Relaxed structures from a DFT study of one Mn atom on free-standing monolayer 1T-SnS2 with one S vacancy in the upper face

They can include metastable forms and reference structures, such as a clean host or a free molecule. Learned potentials proposed many of the starting structures, and made any amorphous part.

A slab (MnS31Sn16, net moment 3 μB), relaxed in r2SCAN+rVV10:
48
Lattice="14.6204 0 0 -7.3102 12.6617 0 0 0 17" pbc="T T F"
S 5.217 11.249 6.441
S 10.572 2.375 6.833
Sn 12.325 0.802 7.209
S 3.585 8.247 7.158
S 1.769 11.617 7.161
S 7.128 2.151 7.308
S -0.026 8.395 7.324
S -1.776 5.234 7.45
S 1.746 5.158 7.45
S 5.441 5.233 7.384
S 9.123 5.331 7.397
S -3.642 8.428 7.415
S 7.328 8.516 7.393
S -1.818 11.627 7.427
S -5.233 11.667 7.43
S -0.213 1.926 7.469
S 3.492 2.034 7.674
Sn 3.681 10.438 8.393
Sn 9.047 1.09 8.531
Sn 7.286 4.255 8.82
Sn 10.984 4.274 8.844
Sn 1.817 7.372 8.772
Sn 5.481 7.389 8.755
Sn 0.003 10.539 8.775
Sn 7.335 10.723 8.826
Sn -1.833 7.408 8.867
Sn 9.114 7.45 8.881
Sn -3.624 10.53 8.907
Sn 5.491 1.049 8.95
Sn 3.618 4.202 8.98
Sn -0.004 4.299 9.074
Sn 1.909 0.856 9.328
S 11.46 0.145 9.511
Mn 13.774 1.069 9.785
S 9.206 3.054 10.147
S 5.238 9.486 10.116
S 1.922 9.595 10.095
S 7.51 0.03 10.226
S 7.291 6.343 10.294
S 10.945 6.331 10.333
S 3.669 6.381 10.266
S -1.789 9.498 10.326
S -1.817 3.212 10.407
S 5.561 3.178 10.377
S 0.018 6.466 10.364
S -5.489 9.532 10.355
S 1.79 3.366 10.55
S -3.394 12.56 10.559

A slab (MnS31Sn16, net moment 3 μB), relaxed in r2SCAN+rVV10:
48
Lattice="14.6204 0 0 -7.3102 12.6617 0 0 0 17" pbc="T T F"
Sn 12.839 1.284 6.155
S 7.309 8.236 7.524
S -5.424 11.539 7.64
S 10.896 2.15 7.689
S -0.062 2.181 7.74
S 9.161 5.219 7.748
S -3.635 8.431 7.721
S 0.023 8.467 7.73
S 3.657 8.477 7.715
S 1.824 11.611 7.728
S 5.547 11.741 7.741
S 7.256 2.066 7.815
S 5.426 5.176 7.759
S -1.815 5.295 7.762
S 1.828 5.273 7.799
S -1.815 11.627 7.768
S 3.456 1.984 8.039
Sn 7.401 10.348 8.766
Sn 5.467 7.344 9.123
Sn 7.296 4.187 9.221
Sn 9.171 7.338 9.15
Sn -1.815 7.41 9.203
Sn 1.833 7.399 9.205
Sn -0.008 10.546 9.217
Sn -3.65 10.559 9.19
Sn 3.642 10.593 9.203
Sn 5.432 1.031 9.328
Sn 9.122 0.999 9.266
Mn 12.693 1.202 9.296
Sn 3.612 4.184 9.315
Sn 11.012 4.249 9.257
Sn -0.019 4.267 9.29
Sn 1.668 0.931 9.692
S 9.045 9.514 10.541
S 5.646 9.627 10.455
S 7.312 6.353 10.609
S 3.693 12.654 10.636
S 9.171 3.148 10.652
S -1.824 3.209 10.701
S -0.003 6.401 10.69
S 3.701 6.402 10.672
S 10.944 6.361 10.682
S -1.839 9.483 10.666
S 1.855 9.499 10.665
S 0.02 12.629 10.72
S 5.498 3.177 10.755
S 1.784 3.371 10.841
S -3.513 12.503 10.845

A slab (MnS31Sn16, net moment 1 μB), relaxed in r2SCAN+rVV10:
48
Lattice="14.6204 0 0 -7.3102 12.6617 0 0 0 17" pbc="T T F"
Sn 12.874 1.262 6.157
S 7.344 8.214 7.524
S -5.387 11.517 7.638
S 10.933 2.128 7.69
S -0.026 2.166 7.735
S 9.198 5.198 7.749
S -3.6 8.409 7.723
S 0.058 8.446 7.735
S 3.691 8.456 7.718
S 1.86 11.589 7.73
S 5.583 11.719 7.739
S 7.292 2.044 7.815
S 5.461 5.155 7.76
S -1.779 5.275 7.766
S 1.863 5.253 7.803
S -1.779 11.605 7.77
S 3.492 1.965 8.038
Sn 7.437 10.327 8.765
Sn 5.502 7.323 9.124
Sn 7.332 4.165 9.22
Sn 9.206 7.316 9.151
Sn -1.78 7.389 9.207
Sn 1.869 7.379 9.209
Sn -3.615 10.538 9.19
Sn 0.027 10.525 9.221
Sn 3.677 10.572 9.205
Sn 5.467 1.01 9.328
Sn 9.158 0.978 9.267
Mn 12.734 1.179 9.295
Sn 0.017 4.247 9.295
Sn 3.648 4.162 9.317
Sn 11.048 4.228 9.259
Sn 1.701 0.91 9.686
S 9.08 9.493 10.541
S 5.683 9.607 10.455
S 7.347 6.331 10.61
S 3.731 12.634 10.636
S 9.206 3.127 10.653
S -1.788 3.185 10.703
S -3.642 6.34 10.685
S 0.033 6.38 10.695
S 3.737 6.381 10.675
S -1.804 9.462 10.669
S 1.892 9.479 10.669
S 0.055 12.608 10.722
S 5.534 3.156 10.755
S 1.82 3.346 10.843
S -3.482 12.484 10.843

A slab (MnS31Sn16, net moment 1 μB), relaxed in r2SCAN+rVV10:
48
Lattice="14.6204 0 0 -7.3102 12.6617 0 0 0 17" pbc="T T F"
S 0.011 2.21 6.865
S 5.297 11.515 6.909
S -5.405 11.591 6.865
S 3.694 2.149 7.016
S -1.849 5.279 7.001
S 1.834 5.274 7
S -3.677 8.445 7.001
S -0.025 8.443 6.965
S 3.635 8.39 7.008
S -1.839 11.637 6.999
S 1.76 11.638 7.008
S 7.329 2.139 7.063
S 10.968 2.098 7.072
S 5.503 5.301 7.063
S 9.128 5.286 7.065
S 7.287 8.473 7.071
Sn 12.916 1.152 8.305
Sn 7.44 10.633 8.304
Sn 1.87 1.095 8.402
Sn -1.838 7.396 8.448
Sn 3.517 10.487 8.398
Sn 5.494 1.066 8.506
Sn 9.135 1.063 8.539
Sn 3.657 4.249 8.506
Sn 7.312 4.238 8.541
Sn 10.974 4.249 8.525
Sn -0.003 4.253 8.458
Sn 1.784 7.371 8.452
Sn 5.474 7.403 8.538
Sn 9.153 7.403 8.525
Sn -0.048 10.544 8.452
Sn -3.642 10.556 8.457
S -1.801 3.213 9.931
S 1.804 3.22 9.945
S -0.017 6.334 9.926
S -5.443 9.519 9.93
S -1.848 9.503 9.926
S 1.742 9.463 9.903
Mn 5.703 11.749 9.927
S -3.633 12.637 9.945
S 5.472 3.175 9.976
S 9.155 3.179 9.995
S -3.652 6.348 9.97
S 3.633 6.345 9.962
S 7.317 6.362 9.995
S -0.013 12.659 9.962
S 5.211 9.473 10.134
S 3.485 12.461 10.135

A slab (MnS31Sn16, net moment 1 μB), relaxed in r2SCAN+rVV10:
48
Lattice="14.6204 0 0 -7.3102 12.6617 0 0 0 17" pbc="T T F"
S 0.127 2.313 6.755
S 5.37 11.396 6.759
S 10.748 2.236 6.918
S 1.834 5.318 7.147
S 3.622 8.415 7.147
S 7.252 2.114 7.245
S -1.867 5.307 7.192
S 5.482 5.277 7.204
S 9.104 5.326 7.244
S -0.05 8.47 7.209
S -5.465 11.595 7.236
S 1.781 11.624 7.193
S 3.562 2.069 7.317
S -3.695 8.468 7.292
S 7.299 8.546 7.32
S -1.871 11.627 7.292
Sn 12.796 1.055 7.46
Sn 9.123 1.047 8.635
Sn 0.013 4.235 8.554
Sn 10.963 4.238 8.633
Sn 1.798 7.403 8.639
Sn 3.649 10.532 8.556
Sn 3.636 4.231 8.658
Sn 7.292 4.231 8.681
Sn -1.854 7.417 8.712
Sn 5.464 7.398 8.66
Sn -0.041 10.558 8.712
Sn 1.671 1.028 8.785
Sn 5.427 1.064 8.76
Sn 9.102 7.431 8.76
Sn -3.711 10.584 8.766
Sn 7.255 10.704 8.791
Mn 13.423 0.689 9.948
S -1.723 3.023 9.984
S 3.826 12.64 9.989
S 9.21 3.124 10.091
S 1.779 3.303 10.127
S -0.018 6.317 10.091
S 3.637 6.34 10.103
S 1.829 9.517 10.091
S 5.338 9.469 10.129
S 3.614 0.016 10.244
S 7.347 0.024 10.167
S 5.478 3.198 10.167
S 7.281 6.318 10.168
S 10.963 6.286 10.166
S -1.853 9.511 10.195
S 9.105 9.523 10.245

A slab (MnS31Sn16, net moment 1 μB), relaxed in r2SCAN+rVV10:
48
Lattice="14.6204 0 0 -7.3102 12.6617 0 0 0 17" pbc="T T F"
S -0.004 2.296 6.915
S -5.416 11.529 6.865
S 5.414 11.53 6.865
S -1.876 5.299 7.01
S 1.871 5.299 7.009
S -3.674 8.418 6.998
S -0.002 8.443 6.964
S 3.671 8.418 6.998
S 7.308 8.373 7.016
S -1.829 11.606 7.001
S 1.827 11.606 7.002
S 3.627 2.095 7.072
S 7.309 2.096 7.067
S 10.988 2.097 7.073
S 5.483 5.227 7.062
S 9.134 5.228 7.063
Sn 1.835 0.881 8.309
Sn 12.783 0.885 8.306
Sn -0.003 4.354 8.404
Sn -0.001 10.538 8.448
Sn 7.308 10.482 8.403
Sn 5.488 1.016 8.526
Sn 9.129 1.016 8.528
Sn 3.648 4.201 8.538
Sn 7.308 4.193 8.54
Sn 10.968 4.202 8.54
Sn -1.834 7.413 8.452
Sn 1.83 7.413 8.451
Sn 5.471 7.353 8.504
Sn 9.145 7.353 8.505
Sn -3.641 10.519 8.457
Sn 3.638 10.52 8.458
Mn -0.003 1.824 9.933
S -0.002 6.405 9.905
S -5.438 9.471 9.944
S -1.831 9.492 9.926
S 1.829 9.492 9.925
S 5.435 9.471 9.945
S -3.641 12.596 9.932
S 3.64 12.597 9.933
S 5.47 3.126 9.995
S 9.146 3.127 9.997
S -3.648 6.326 9.962
S 3.644 6.325 9.96
S 7.308 6.317 9.975
S -0.002 12.633 9.971
S -1.729 3.392 10.135
S 1.725 3.393 10.133

A slab (MnS31Sn16, net moment 1 μB), relaxed in r2SCAN+rVV10:
48
Lattice="14.6204 0 0 -7.3102 12.6617 0 0 0 17" pbc="T T F"
S 0.015 2.208 6.874
S -5.392 11.576 6.874
S 5.424 11.575 6.874
S 0.016 8.453 7.048
S 7.326 2.144 7.146
S -1.847 5.274 7.094
S 1.879 5.274 7.095
S 5.518 5.276 7.145
S 9.134 5.276 7.144
S -3.668 8.429 7.094
S 3.701 8.429 7.094
S -1.806 11.656 7.095
S 1.837 11.656 7.095
S 3.631 2.099 7.231
S 11.022 2.098 7.23
S 7.326 8.5 7.229
Mn 0.017 0.013 7.624
Sn 0.016 4.189 8.486
Sn -1.804 7.402 8.526
Sn 1.836 7.402 8.527
Sn -3.677 10.584 8.485
Sn 0.016 10.554 8.527
Sn 3.709 10.585 8.485
Sn 5.524 1.067 8.613
Sn 9.129 1.067 8.612
Sn 7.326 4.232 8.64
Sn 3.684 4.254 8.612
Sn 10.969 4.254 8.611
Sn 5.486 7.376 8.611
Sn 9.167 7.376 8.61
Sn 1.962 1.135 8.844
Sn 12.692 1.134 8.843
Sn 7.326 10.428 8.842
S 0.016 6.324 9.967
S -1.828 9.517 9.967
S 1.86 9.517 9.967
S 5.497 3.176 10.091
S 9.156 3.176 10.09
S -1.791 3.27 10.126
S 1.823 3.27 10.126
S 7.327 6.345 10.09
S -3.625 6.351 10.053
S 3.657 6.351 10.054
S -5.377 9.479 10.125
S 5.409 9.479 10.125
S -3.569 12.609 10.126
S 3.601 12.609 10.126
S 0.016 12.657 10.055

A slab (MnS31Sn16, net moment 3 μB), relaxed in r2SCAN+rVV10:
48
Lattice="14.6204 0 0 -7.3102 12.6617 0 0 0 17" pbc="T T F"
S 3.725 2.232 6.188
S 5.721 5.429 6.21
S -5.419 11.475 6.213
S 0.126 2.196 6.305
S 7.39 2.193 6.324
S 1.93 5.413 6.339
S -1.76 11.647 6.33
S 9.309 5.338 6.436
S -3.504 8.398 6.449
S 0.044 8.488 6.441
S 3.733 8.493 6.405
S 7.417 8.475 6.397
S 5.538 11.617 6.42
S 1.896 11.685 6.414
S 10.998 2.211 6.459
S -1.541 5.167 6.768
Sn 1.874 0.961 7.378
Mn 12.932 1.159 7.531
Sn 3.869 4.438 7.467
Sn 5.536 1.136 7.714
Sn 9.201 1.149 7.832
Sn 7.419 4.294 7.8
Sn 5.575 7.473 7.84
Sn -3.57 10.569 7.794
Sn 3.749 10.601 7.849
Sn 7.328 10.576 7.836
Sn 1.891 7.443 7.884
Sn 9.246 7.426 7.896
Sn 0.074 10.612 7.858
Sn 11.057 4.224 7.975
Sn -1.694 7.394 8.018
Sn 0.336 4.127 8.293
S 3.567 0.217 9.093
S 5.399 3.275 9.129
S 0.166 0.072 9.234
S 3.767 6.294 9.241
S 7.303 0.111 9.257
S 7.364 6.371 9.303
S -5.411 9.586 9.287
S -1.791 9.647 9.345
S 1.927 9.573 9.311
S 9.119 3.219 9.359
S -3.596 6.373 9.425
S 5.57 9.528 9.36
S 3.557 12.629 9.43
S 12.757 3.094 9.548
S 0.144 6.611 9.522
Sn 12.821 0.885 10.812
